Relaxed surfaces of Cs2RbBi2Ta3O12 (P21/m)

Miller indices refer to the conventional cell with roughly a = 12.9 Å, b = 7.5 Å, c = 9.7 Å, beta = 123.5°. A slab's termination, or an adsorbate's site, needn't be the most stable one. Unless it was free, the lattice is the bulk crystal's, which may come from another functional.

A (001) slab (8 Bi, 8 Cs, 48 O, 4 Rb and 12 Ta atoms), relaxed in r2SCAN+rVV10:
80
Lattice="7.4707 0 0 0 12.8917 0 0 0 31.3596" pbc="T T F"
Cs 1.868 6.576 8.58
Bi 1.868 11.073 8.663
Bi 5.603 4.302 8.751
O 1.868 9.229 9.566
O 4.068 5.232 9.724
O 7.138 5.232 9.724
O 0.353 11.966 9.703
O 3.382 11.966 9.703
Cs 5.603 9.059 9.753
O 5.603 2.611 9.853
Rb 1.868 1.855 9.952
O 0.504 7.403 11.245
O 3.232 7.403 11.245
O 1.868 5.002 11.44
O 5.603 11.495 11.402
O 4.167 1.011 11.589
O 7.039 1.011 11.589
Ta 1.868 8.796 11.582
Ta 3.743 5.55 11.702
Ta 7.463 5.55 11.702
Ta 0 11.994 11.685
Ta 3.735 11.994 11.685
Ta 5.603 2.318 11.816
O 0.424 10.084 11.782
O 3.311 10.084 11.782
O 5.603 6.131 11.937
O 1.868 12.486 11.993
O 4.242 3.713 12.114
O 6.964 3.713 12.114
Rb 5.603 8.787 13.095
Cs 1.868 2.262 13.285
O 1.868 8.512 13.543
O 0.318 5.894 13.658
O 3.417 5.894 13.658
O 4.045 12.032 13.682
O 7.161 12.032 13.682
O 5.603 1.901 13.815
Bi 1.868 6.798 14.634
Bi 5.603 0.024 14.664
Cs 5.603 4.644 15.276
Cs 1.868 11.841 16.084
Bi 1.868 3.569 16.695
Bi 5.603 9.687 16.726
O 1.868 1.693 17.545
O 0.309 4.454 17.677
O 3.426 4.454 17.677
O 4.053 10.592 17.702
O 7.153 10.592 17.702
O 5.603 7.974 17.817
Cs 5.603 1.332 18.074
Rb 1.868 7.698 18.265
O 0.507 12.772 19.246
O 3.228 12.772 19.246
O 5.603 4 19.366
O 1.868 10.354 19.422
Ta 1.868 1.276 19.543
O 4.159 6.401 19.578
O 7.047 6.401 19.578
Ta 0 4.491 19.675
Ta 3.735 4.491 19.675
Ta 0.007 10.936 19.657
Ta 3.728 10.936 19.657
O 0.432 2.583 19.77
O 3.304 2.583 19.77
Ta 5.603 7.689 19.777
O 5.603 11.484 19.919
O 1.868 4.99 19.958
O 4.239 9.082 20.115
O 6.967 9.082 20.115
Rb 5.603 1.739 21.407
O 1.868 0.983 21.507
Cs 1.868 7.426 21.607
O 0.332 11.254 21.635
O 3.403 11.254 21.635
O 4.088 4.52 21.657
O 7.118 4.52 21.657
O 5.603 7.256 21.793
Bi 1.868 12.183 22.608
Bi 5.603 5.412 22.696
Cs 5.603 9.91 22.78

A (20-1) slab (8 Bi, 8 Cs, 48 O, 4 Rb and 12 Ta atoms), relaxed in r2SCAN+rVV10 with the first 22 atoms held:
80
Lattice="7.4707 0 0 0 16.1197 0 0 0 29.597" pbc="T T F"
Bi 5.603 5.18 12.771
Bi 1.868 13.41 13.276
O 0.506 0.721 13.359
O 3.229 0.721 13.359
O 4.157 8.278 13.497
O 7.049 8.278 13.497
O 5.603 6.171 14.591
Rb 1.868 9.902 14.616
Cs 1.868 6.61 14.745
Ta 1.868 0.611 14.78
Ta 5.603 8.209 14.817
O 5.603 10.197 14.799
O 1.868 14.743 14.798
Cs 5.603 2.21 14.852
O 1.868 2.65 15.006
Rb 5.603 15.038 14.981
O 0.422 0.542 16.1
O 3.313 0.542 16.1
O 4.241 8.099 16.238
O 6.965 8.099 16.238
Bi 5.603 11.53 16.321
Bi 1.868 3.64 16.826
O 5.603 14.457 7.348
O 5.603 1.318 8.247
Ta 5.603 15.576 8.711
Rb 5.603 6.811 8.858
Cs 1.868 13.725 9.092
O 0.467 7.935 9.659
O 3.268 7.935 9.659
Bi 1.868 9.564 9.654
Bi 5.603 2.688 9.816
O 4.122 15.272 9.804
O 7.084 15.272 9.804
O 4.092 1.802 10.87
O 7.114 1.802 10.87
O 1.868 0.083 11.061
O 5.603 8.315 11.173
O 0.502 9.946 11.339
O 3.233 9.946 11.339
Ta 0.028 8.061 11.576
Ta 3.708 8.061 11.576
Ta 0.017 16.116 11.649
Ta 3.718 16.116 11.649
O 4.07 6.024 11.718
O 7.136 6.024 11.718
Cs 1.868 3.602 11.922
Cs 5.603 11.501 11.868
O 1.868 7.64 12.129
O 5.603 15.951 12.151
O 0.29 14.223 12.26
O 3.446 14.223 12.26
O 4.025 10.717 17.337
O 7.181 10.717 17.337
O 1.868 8.989 17.446
O 5.603 1.18 17.468
Cs 5.603 5.218 17.675
Cs 1.868 13.439 17.729
O 0.335 2.797 17.879
O 3.401 2.797 17.879
Ta 3.752 8.824 17.948
Ta 7.454 8.824 17.948
Ta 3.763 0.759 18.021
Ta 7.443 0.759 18.021
O 4.238 14.994 18.258
O 6.968 14.994 18.258
O 1.868 0.506 18.423
O 5.603 8.738 18.536
O 0.356 7.018 18.727
O 3.379 7.018 18.727
Bi 1.868 6.132 19.781
O 0.387 9.668 19.793
O 3.348 9.668 19.793
O 4.203 0.885 19.938
O 7.003 0.885 19.938
Bi 5.603 15.376 19.943
Cs 5.603 11.215 20.505
Rb 1.868 2.009 20.739
Ta 1.868 9.363 20.886
O 1.868 7.503 21.35
O 1.868 10.483 22.249

A (120) slab (12 Bi, 12 Cs, 72 O, 6 Rb and 18 Ta atoms), relaxed in r2SCAN+rVV10 with the first 44 atoms held:
120
Lattice="9.7084 0 0 -4.8853 22.5303 0 0 0 26.6293" pbc="T T F"
O 5.556 5.517 11.391
Bi 1.679 17.7 11.714
O 6.847 11.361 11.79
O 5.315 17.854 11.768
O 2.263 22.205 11.765
Ta 6.06 1.298 11.888
Ta -1.237 12.563 11.888
O 4.972 2.92 12.011
O 1.92 7.271 12.008
O 0.388 13.765 11.986
Bi 5.556 7.425 12.062
O 1.678 19.609 12.385
Rb -0.632 8.657 12.495
O 7.685 2.296 12.564
O 3.03 4.782 12.576
O -2.325 13.906 12.807
Cs -2.494 20.723 12.777
Ta 3.185 20.832 12.815
O 2.973 16.97 13.119
Cs 1.928 10.613 13.182
Bi 5.533 10.984 13.313
O 4.568 22.261 13.317
O 5.442 15.711 13.531
O 4.262 7.116 13.615
O -0.723 11.738 13.578
O 5.546 0.883 13.722
O 0.561 5.506 13.685
Ta 2.412 6.311 13.65
Ta 4.823 17.576 13.65
O 4.204 19.441 13.769
Bi 8.999 1.638 13.987
O 5.078 12.891 13.983
Cs 2.896 2.009 14.118
O -3.035 18.182 14.181
Ta 6.462 14.32 14.485
Cs 2.432 14.429 14.524
O 2.263 21.246 14.493
O 1.793 7.84 14.724
O 6.847 10.325 14.736
Rb 5.456 3.965 14.805
O -1.74 15.543 14.915
Bi -0.732 5.196 15.238
O 2.904 5.35 15.292
O -0.149 9.701 15.289
O 6.875 2.547 7.206
O -1.783 14.711 7.424
Bi 0.824 7.789 7.601
O 0.382 9.779 7.976
Bi -2.819 19.52 8.061
O 4.324 1.139 8.234
O 2.769 7.968 8.22
O 0.116 12.375 8.151
Ta 5.733 2.408 8.544
Ta -0.742 13.959 8.627
O 4.867 19.919 8.571
Cs 4.886 10.521 9.131
O 5.027 3.991 9.219
Cs 9.009 0.203 9.31
O 0.645 15.11 9.317
Ta 0.912 10.939 9.391
O -1.989 20.821 9.359
O -3.285 18.058 9.495
O 0.563 7.235 9.578
Rb 0.796 20.861 9.714
Bi 2.948 0.825 9.786
O 2.266 12.339 9.809
O 6.691 1.66 9.968
O 3.017 5.746 10.059
O -1.777 13.495 10.119
O 3.053 17.927 10.076
Ta 2.493 7.541 10.178
O 1.965 9.64 10.228
Ta 4.722 18.813 10.201
O 2.771 2.872 10.422
Cs 5.538 14.991 10.545
O 4.25 8.245 10.688
O -0.324 11.138 10.747
Bi 1.917 14.198 10.693
Cs 0.1 4.521 10.923
Ta 4.038 4.285 10.972
O 4.446 0.342 11.11
O 4.315 20.355 11.185
Rb -1.673 16.537 12.309
O -0.628 21.743 15.322
O -2.325 12.906 15.439
O 4.147 17.215 15.424
O 7.652 1.289 15.479
Ta -1.209 11.307 15.529
Ta 1.191 22.52 15.529
O -0.707 7.111 15.915
Bi -1.94 17.465 15.942
O 0.514 12.227 16.028
O 5.505 14.817 16.025
O 5.072 1.692 16.37
Ta 0.779 8.324 16.41
O 0.576 4.315 16.526
Cs 4.694 8.098 16.594
Cs 4.035 20.134 16.58
O 2.181 9.807 16.701
Bi -2.126 21.293 16.675
Ta 2.489 5.089 17.091
Ta 4.463 16.431 17.15
Cs 4.686 12.37 17.179
O -1.421 19.517 17.232
O 1.622 21.84 17.161
O 1.742 6.813 17.352
O -1.438 11.225 17.405
O -3.295 16.897 17.398
Rb -1.284 14.23 17.505
O 2.696 3.106 17.635
O 4.178 5.376 17.636
O 3.385 15.02 17.57
Bi 0.805 11.027 17.837
Ta 4.064 1.833 17.948
O 0.064 9.031 18.011
O 3.694 17.792 18.092
O 3.349 0.088 18.211
Cs 7.902 2.168 18.298
Rb 1.046 19.429 18.475
O 5.19 2.236 19.252

A (12-1) slab (16 Bi, 16 Cs, 96 O, 8 Rb and 24 Ta atoms), relaxed in r2SCAN+rVV10 with the first 60 atoms held:
160
Lattice="10.898 0 0 -4.2967 20.356 0 0 0 30.3314" pbc="T T F"
O 5.667 8.611 12.45
Ta 4.375 7.145 12.574
Ta 2.226 17.323 12.574
O 3.083 5.68 12.699
O -0.244 1.536 12.78
O 5.872 5.799 12.776
O 4.604 11.116 13.015
Cs 7.198 0.814 13.064
Cs 3.142 0.439 13.212
Bi 2.733 10.287 13.342
O 3.723 16.202 13.346
O 9.759 4.156 13.431
Ta 6.386 10.173 13.388
O 1.617 3.488 13.473
O 0.934 16.168 13.484
Bi -0.941 9.49 13.657
O 7.985 9.073 13.821
Rb 5.49 19.274 13.812
O 7.611 14.554 13.989
O 2.325 18.52 14.11
O 7.132 11.802 14.208
Ta 0 2.742 14.311
Ta -2.148 12.92 14.311
O -0.531 14.037 14.415
O 4.277 7.32 14.513
O -1.01 11.285 14.634
Rb 1.111 6.565 14.811
O -1.383 16.766 14.802
Bi -3.356 16.349 14.966
O 9.281 1.996 15.15
O 5.667 9.672 15.139
O 1.139 1.327 15.192
Ta 0.215 15.667 15.235
O 2.878 9.638 15.277
Bi 3.868 15.552 15.281
Cs 7.756 5.045 15.411
Cs 3.7 4.67 15.559
O 1.998 14.723 15.608
O 0.244 3.948 15.843
O 0.729 20.04 15.847
O 3.519 20.159 15.924
Ta 4.375 8.516 16.049
Ta 2.226 18.694 16.049
O 0.934 17.229 16.173
O -2.392 13.084 16.254
O 3.723 17.348 16.251
O 6.752 2.309 16.49
Cs 5.05 12.363 16.539
Cs 0.994 11.988 16.687
Bi 4.881 1.48 16.817
O 5.872 7.395 16.821
Ta 8.535 1.366 16.862
O -0.531 15.037 16.948
O -3.287 15.705 16.906
O 3.083 7.361 16.958
Bi 1.208 0.683 17.131
O 10.133 0.266 17.296
Rb 7.638 10.467 17.287
O -1.139 5.747 17.464
O 4.473 9.712 17.585
Bi 2.76 13.372 6.393
O 1.327 12.198 7.304
O 3.81 5.845 7.773
O 2.906 14.681 7.922
Cs 1.884 3.576 8.11
O 5.149 19.379 8.218
Cs 8.248 1.793 8.281
O 6.205 7.139 8.768
O 0.701 17.087 8.85
O 0.286 1.075 8.888
Bi -3.699 19.303 8.933
Ta 0.791 12.383 9.138
O 3.501 17.098 9.118
Ta 4.889 5.957 9.215
Ta 2.112 15.917 9.239
O 2.524 19.685 9.436
O -0.88 11.636 9.509
O 0.798 14.185 9.567
Bi 0.62 19.062 9.682
O 6.086 4.476 9.836
Cs 4.836 10.071 9.831
Ta 4.382 18.859 9.913
Cs 1.472 7.716 10.005
O 7.568 12.854 10.026
O 2.038 11.588 10.149
O 3.421 4.623 10.214
O 6.03 17.909 10.22
O 9.793 2.902 10.471
O 4.233 7.142 10.611
O 9.281 0.134 10.741
Ta 0.118 1.309 10.867
Rb 7.746 7.834 10.889
O -3.164 20.009 10.948
O 1.682 2.448 10.959
Ta -2.275 11.74 10.953
Cs 5.611 15.067 11.079
O 2.226 15.857 11.089
O 0.841 5.123 11.203
Bi 9.755 4.697 11.436
O 7.186 10.65 11.598
O 0.775 18.273 11.58
O 3.585 18.289 11.648
O -1.045 10.104 11.717
Rb -1.126 15.683 11.662
Bi 6.056 3.95 11.835
Ta 2.509 4.066 11.751
O -1.73 12.867 12.332
O 4.221 3.126 12.369
O 2.841 8.454 12.46
Cs 1.714 13.515 12.585
O 9.297 3.037 17.665
Ta 0.009 4.065 17.737
Ta -2.131 14.35 17.763
O 2.048 18.96 17.937
O 1.553 5.282 18.027
Rb -0.845 18.098 18.002
O 1.177 2.53 18.053
Bi -1.264 7.561 18.379
O 0.719 7.934 18.372
O 6.997 13.54 18.5
O 7.827 0.877 18.559
Ta 2.395 6.923 18.7
O 5.108 1.153 18.793
Bi 6.009 6.737 18.786
O -1.151 13.041 18.906
O 4.124 5.937 19.089
Cs 6.034 17.393 19.122
O 3.029 11.452 19.186
O -2.2 15.667 19.196
O 5.834 11.256 19.375
Ta 4.427 9.939 19.487
Cs 1.996 16.468 19.52
O 3.079 8.489 19.596
Ta 2.205 20.157 19.723
O -0.246 4.097 19.823
O 5.771 8.514 19.789
O -2.487 19.429 19.877
Cs 7.529 3.374 19.983
Cs 3.136 3.017 20.12
O 3.537 18.882 20.147
Ta 6.538 12.954 20.206
O -1.335 6.852 20.336
O 0.609 19.279 20.347
Rb 9.947 0.44 20.384
O 1.746 6.285 20.589
O 4.746 13.345 20.817
O -0.548 16.892 20.848
Ta 0.014 5.605 20.9
Bi -0.979 12.386 20.877
O 7.932 11.86 20.965
O 7.23 14.491 21.045
O 6.9 0.948 21.117
Bi 3.07 12.179 21.111
Ta -2.064 15.714 21.109
O 4.049 10.387 21.436
Bi -1.219 18.869 21.372
O -1.009 14.213 21.817
O -2.942 17.045 21.963
Rb 3.524 7.748 22.178
O -0.169 5.167 22.59

A (110) slab (8 Bi, 8 Cs, 48 O, 4 Rb and 12 Ta atoms), relaxed in r2SCAN+rVV10 with the first 28 atoms held:
80
Lattice="9.7084 0 0 2.4116 12.9908 0 0 0 28.3621" pbc="T T F"
O 4.972 3.728 12.28
O 11.501 10.457 12.342
O 5.556 6.395 12.388
O 4.262 9.134 12.397
O 7.685 2.977 12.643
O 9.454 0.303 12.672
O 3.03 5.366 13.329
O 5.546 1.303 13.374
O 1.92 7.917 13.457
O 9.559 11.999 13.528
Bi 5.556 8.05 13.551
Bi 8.999 1.957 13.834
Cs 2.896 2.279 14.06
Rb 9.076 9.118 14.302
O 6.847 11.912 14.357
O 10.27 5.762 14.592
Ta 6.06 0.051 14.777
Ta 2.412 6.547 14.777
O 4.262 7.331 14.962
O 7.685 1.182 15.197
Rb 5.456 3.975 15.253
Cs 11.636 10.814 15.494
Bi 5.533 11.136 15.72
O 4.972 1.094 16.026
Bi 8.976 5.043 16.003
O 2.904 5.177 16.097
O 1.793 7.727 16.226
O 8.985 11.79 16.18
O 3.313 11.326 7.624
O 7.181 5.012 7.763
O 4.616 3.272 8.073
O 10.292 10.093 8.334
Rb 3.548 7.269 8.45
Rb 6.223 0.01 8.805
Ta 6.013 4.311 8.895
Ta 2.261 10.817 8.949
Bi 3.207 2.504 9.43
Bi 8.995 9.287 9.796
O 5.113 5.588 9.889
Cs 9.375 2.102 9.97
O 3.1 9.501 9.961
O 6.841 3.123 10.063
O 11.609 12.261 10.078
O 4.57 1.515 10.593
O 2.822 4.139 10.602
O 9.111 11.028 10.847
O 10.39 8.303 10.882
O 3.025 6.932 11.113
O 7.14 0.664 11.215
Ta 4.051 5.38 11.735
Ta 6.076 2.208 11.832
Ta 2.46 8.675 11.828
Cs 9.807 5.527 11.853
Ta 10.489 12.066 11.925
Cs 5.03 11.923 11.959
O 4.927 12.794 16.743
O 10.226 3.722 16.871
O 6.781 10.061 16.902
O 2.947 2.574 17.025
O 8.837 6.728 17.065
O 9.377 9.271 17.125
Ta 3.961 1.036 17.776
Ta 2.253 4.281 17.836
Ta 8.495 10.852 17.89
Ta 10.365 7.738 17.951
Cs 4.463 7.385 18.08
O 1.512 6.024 18.24
O 7.293 12.366 18.17
Cs 9.682 1.142 18.354
O 10.216 11.448 18.61
O 5.145 2.168 18.731
O 2.025 9.019 18.669
O 3.921 4.605 18.764
O 2.903 0.955 19.411
O 1.702 3.383 19.441
O 9.616 7.919 19.675
O 8.171 10.187 19.651
Cs 5.47 11.116 19.997
Bi 3.69 2.92 20.138
Bi 10.344 9.886 20.114
